Relaxed surfaces of Cu2ZnSiTe2S2 (C2)

Miller indices refer to the conventional cell with roughly a = 12.5 Å, b = 5.6 Å, c = 5.6 Å, beta = 115.7°. A slab's termination, or an adsorbate's site, needn't be the most stable one. Unless it was free, the lattice is the bulk crystal's, which may come from another functional.

A (100) slab (4 Cu, 4 S, 2 Si, 4 Te and 2 Zn atoms), relaxed in r2SCAN:
16
Lattice="5.6018 0 0 0 5.5749 0 0 0 25.4599" pbc="T T F"
Cu 0.117 5.366 8.219
Te 4.184 1.622 8.275
S 1.538 3.872 8.669
Zn 2.681 0.053 9.878
Si 0.166 2.797 9.935
S 1.281 1.46 11.257
Te 4.263 4.162 11.438
Cu 2.725 2.533 12.679
Cu 5.526 0.387 12.781
Te 1.462 4.332 14.022
S 4.082 1.459 14.202
Si 2.967 0.123 15.525
Zn 5.482 2.866 15.582
S 4.339 4.622 16.79
Te 1.383 1.297 17.185
Cu 2.918 3.128 17.241

A (100) slab with H added as an adsorbate (8 Cu, 1 H, 8 S, 4 Si, 8 Te and 4 Zn atoms, net moment 0.9 μB), relaxed in r2SCAN with the first 18 atoms held:
33
Lattice="5.6018 5.5749 0 -5.6018 5.5749 0 0 0 25.4599" pbc="T T F"
Te -1.418 1.622 7.025
Cu 0.117 5.366 6.969
Te -1.418 7.197 7.025
Cu 0.117 10.941 6.969
S 1.538 3.872 7.419
S 1.538 9.447 7.419
Zn -2.921 5.628 8.628
Zn 2.681 5.628 8.628
Si 0.166 2.797 8.685
Si 0.166 8.372 8.685
S 1.281 1.46 10.007
S 1.281 7.035 10.007
Te -1.339 4.162 10.188
Te -1.339 9.737 10.188
Cu -2.877 8.107 11.429
Cu 2.725 8.107 11.429
Cu -0.076 0.387 11.531
Cu -0.076 5.961 11.531
Te 1.382 4.27 12.835
Te -4.154 4.364 12.795
S -1.437 7.081 12.864
S 4.088 7.005 13.017
Si -2.639 5.832 14.163
Si 2.904 5.672 14.318
Zn -0.123 8.479 14.358
Zn -0.317 3.017 14.509
H -3.503 6.876 14.831
S 3.93 4.241 15.559
S -1.479 4.856 15.603
Cu 2.037 3.043 15.697
Te 1.473 7.019 15.93
Cu -2.086 2.815 16.314
Te 0.208 2.014 16.995

A (100) slab with H added as an adsorbate (8 Cu, 1 H, 8 S, 4 Si, 8 Te and 4 Zn atoms, net moment 1 μB), relaxed in r2SCAN with the first 18 atoms held:
33
Lattice="5.6018 5.5749 0 -5.6018 5.5749 0 0 0 25.4599" pbc="T T F"
Te -1.418 1.622 7.025
Cu 0.117 5.366 6.969
Te -1.418 7.197 7.025
Cu 0.117 10.941 6.969
S 1.538 3.872 7.419
S 1.538 9.447 7.419
Zn -2.921 5.628 8.628
Zn 2.681 5.628 8.628
Si 0.166 2.797 8.685
Si 0.166 8.372 8.685
S 1.281 1.46 10.007
S 1.281 7.035 10.007
Te -1.339 4.162 10.188
Te -1.339 9.737 10.188
Cu -2.877 8.107 11.429
Cu 2.725 8.107 11.429
Cu -0.076 0.387 11.531
Cu -0.076 5.961 11.531
Te -4.139 4.346 12.805
Te 1.447 4.329 12.757
S -1.508 7.033 12.94
S 4.089 7.022 12.964
Zn -0.117 2.876 14.343
Si -2.607 5.721 14.289
Si 2.961 5.667 14.26
Zn -0.125 8.413 14.321
S 4.203 4.457 15.523
S -1.253 4.623 15.555
Te 1.394 6.855 15.925
Te -4.152 6.956 15.921
Cu -2.666 3.109 15.982
Cu 2.441 3.634 16.584
H 1.372 3.626 17.631

A (100) slab with H added as an adsorbate (8 Cu, 1 H, 8 S, 4 Si, 8 Te and 4 Zn atoms), relaxed in r2SCAN with the first 18 atoms held:
33
Lattice="5.6018 5.5749 0 -5.6018 5.5749 0 0 0 25.4599" pbc="T T F"
Te -1.418 1.622 7.025
Cu 0.117 5.366 6.969
Te -1.418 7.197 7.025
Cu 0.117 10.941 6.969
S 1.538 3.872 7.419
S 1.538 9.447 7.419
Zn -2.921 5.628 8.628
Zn 2.681 5.628 8.628
Si 0.166 2.797 8.685
Si 0.166 8.372 8.685
S 1.281 1.46 10.007
S 1.281 7.035 10.007
Te -1.339 4.162 10.188
Te -1.339 9.737 10.188
Cu -2.877 8.107 11.429
Cu 2.725 8.107 11.429
Cu -0.076 0.387 11.531
Cu -0.076 5.961 11.531
Te 1.424 4.33 12.665
Te -4.143 4.331 12.916
S -1.43 7.096 12.925
S 4.097 6.983 12.961
Si 3.137 5.408 14.196
Si -2.547 5.822 14.226
Zn -0.105 2.885 14.288
Zn 0.63 8.623 15.017
Cu 3.559 3.58 15.522
S -1.242 4.663 15.503
Te 1.759 1.753 15.831
Cu -2.427 2.953 15.95
Te 1.821 6.532 16.078
S -0.337 9.612 16.869
H -0.279 8.509 17.642

A (100) slab with H added as an adsorbate (8 Cu, 1 H, 8 S, 4 Si, 8 Te and 4 Zn atoms), relaxed in r2SCAN with the first 18 atoms held:
33
Lattice="5.6018 5.5749 0 -5.6018 5.5749 0 0 0 25.4599" pbc="T T F"
Te -1.418 1.622 7.025
Cu 0.117 5.366 6.969
Te -1.418 7.197 7.025
Cu 0.117 10.941 6.969
S 1.538 3.872 7.419
S 1.538 9.447 7.419
Zn -2.921 5.628 8.628
Zn 2.681 5.628 8.628
Si 0.166 2.797 8.685
Si 0.166 8.372 8.685
S 1.281 1.46 10.007
S 1.281 7.035 10.007
Te -1.339 4.162 10.188
Te -1.339 9.737 10.188
Cu -2.877 8.107 11.429
Cu 2.725 8.107 11.429
Cu -0.076 0.387 11.531
Cu -0.076 5.961 11.531
Te -4.223 4.252 12.844
Te 1.517 4.378 12.779
S -1.473 1.516 12.92
S -1.555 6.989 12.913
Zn -0.106 2.938 14.318
Si -2.682 5.684 14.262
Si 3.045 5.761 14.26
Zn -0.174 8.288 14.499
S -1.256 4.675 15.527
S 4.387 4.796 15.572
Te -4.183 6.982 15.905
H -1.09 7.533 15.854
Cu -2.296 8.532 15.898
Cu -2.625 3.138 15.99
Te 1.531 6.819 15.996

A (100) slab (8 Cu, 8 S, 4 Si, 8 Te and 4 Zn atoms), relaxed in r2SCAN with the first 18 atoms held:
32
Lattice="5.6018 5.5749 0 -5.6018 5.5749 0 0 0 25.4599" pbc="T T F"
Te -1.418 1.622 7.025
Cu 0.117 5.366 6.969
Te -1.418 7.197 7.025
Cu 0.117 10.941 6.969
S 1.538 3.872 7.419
S 1.538 9.447 7.419
Zn -2.921 5.628 8.628
Zn 2.681 5.628 8.628
Si 0.166 2.797 8.685
Si 0.166 8.372 8.685
S 1.281 1.46 10.007
S 1.281 7.035 10.007
Te -1.339 4.162 10.188
Te -1.339 9.737 10.188
Cu -2.877 8.107 11.429
Cu 2.725 8.107 11.429
Cu -0.076 0.387 11.531
Cu -0.076 5.961 11.531
Te -4.143 4.331 12.772
Te 1.459 4.332 12.772
S -1.521 7.032 12.954
S 4.081 7.032 12.955
Zn -0.12 2.864 14.333
Si -2.637 5.695 14.275
Si 2.964 5.695 14.276
Zn -0.121 8.439 14.333
S -1.266 4.619 15.543
S 4.336 4.62 15.544
Te -4.223 6.866 15.937
Te 1.377 6.866 15.937
Cu -2.684 3.117 15.985
Cu 2.919 3.116 15.983

A (100) slab (8 Cu, 8 S, 4 Si, 8 Te and 4 Zn atoms), relaxed in HSE06+D4 with the first 18 atoms held:
32
Lattice="5.6018 5.5749 0 -5.6018 5.5749 0 0 0 25.4599" pbc="T T F"
Te -1.418 1.622 7.025
Cu 0.117 5.366 6.969
Te -1.418 7.197 7.025
Cu 0.117 10.941 6.969
S 1.538 3.872 7.419
S 1.538 9.447 7.419
Zn -2.921 5.628 8.628
Zn 2.681 5.628 8.628
Si 0.166 2.797 8.685
Si 0.166 8.372 8.685
S 1.281 1.46 10.007
S 1.281 7.035 10.007
Te -1.339 4.162 10.188
Te -1.339 9.737 10.188
Cu -2.877 8.107 11.429
Cu 2.725 8.107 11.429
Cu -0.076 0.387 11.531
Cu -0.076 5.961 11.531
Te -4.119 4.348 12.743
Te 1.483 4.348 12.743
S -1.522 7.036 12.954
S 4.08 7.036 12.954
Si -2.627 5.693 14.237
Si 2.975 5.693 14.237
Zn -0.096 2.871 14.277
Zn -0.096 8.446 14.277
S -1.262 4.613 15.481
S 4.34 4.613 15.481
Te -4.221 6.833 15.865
Te 1.381 6.833 15.865
Cu -2.692 3.11 15.966
Cu 2.91 3.11 15.966

A (100) slab with H added as an adsorbate (8 Cu, 1 H, 8 S, 4 Si, 8 Te and 4 Zn atoms, net moment 1 μB), relaxed in HSE06+D4 with the first 18 atoms held:
33
Lattice="5.6018 5.5749 0 -5.6018 5.5749 0 0 0 25.4599" pbc="T T F"
Te -1.418 1.622 7.025
Cu 0.117 5.366 6.969
Te -1.418 7.197 7.025
Cu 0.117 10.941 6.969
S 1.538 3.872 7.419
S 1.538 9.447 7.419
Zn -2.921 5.628 8.628
Zn 2.681 5.628 8.628
Si 0.166 2.797 8.685
Si 0.166 8.372 8.685
S 1.281 1.46 10.007
S 1.281 7.035 10.007
Te -1.339 4.162 10.188
Te -1.339 9.737 10.188
Cu -2.877 8.107 11.429
Cu 2.725 8.107 11.429
Cu -0.076 0.387 11.531
Cu -0.076 5.961 11.531
Te 1.425 4.3 12.8
Te -4.141 4.364 12.768
S -1.456 7.071 12.877
S 4.092 7.018 13.012
Si -2.655 5.815 14.132
Si 2.919 5.689 14.277
Zn -0.117 8.476 14.301
Zn -0.343 3.079 14.372
H -3.55 6.807 14.824
S 3.988 4.303 15.516
Cu 2.095 3.085 15.618
S -1.459 4.861 15.558
Te 1.453 6.977 15.869
Cu -2.154 2.838 16.235
Te 0.209 2.036 16.855
